Relaxed crystal structures

Li4NiAl4Si4 (P-43m), relaxed in r2SCAN:
{"group": "P-43m", "cell": {"a": 5.894}, "sites": [["Ni", "1a", 0, 0, 0], ["Li", "4e", 0.2551, 0.2551, 0.2551], ["Al", "4e", 0.7506, 0.7506, 0.7506], ["Si", "1b", 0.5, 0.5, 0.5], ["Si", "3d", 0.5, 0, 0]]}
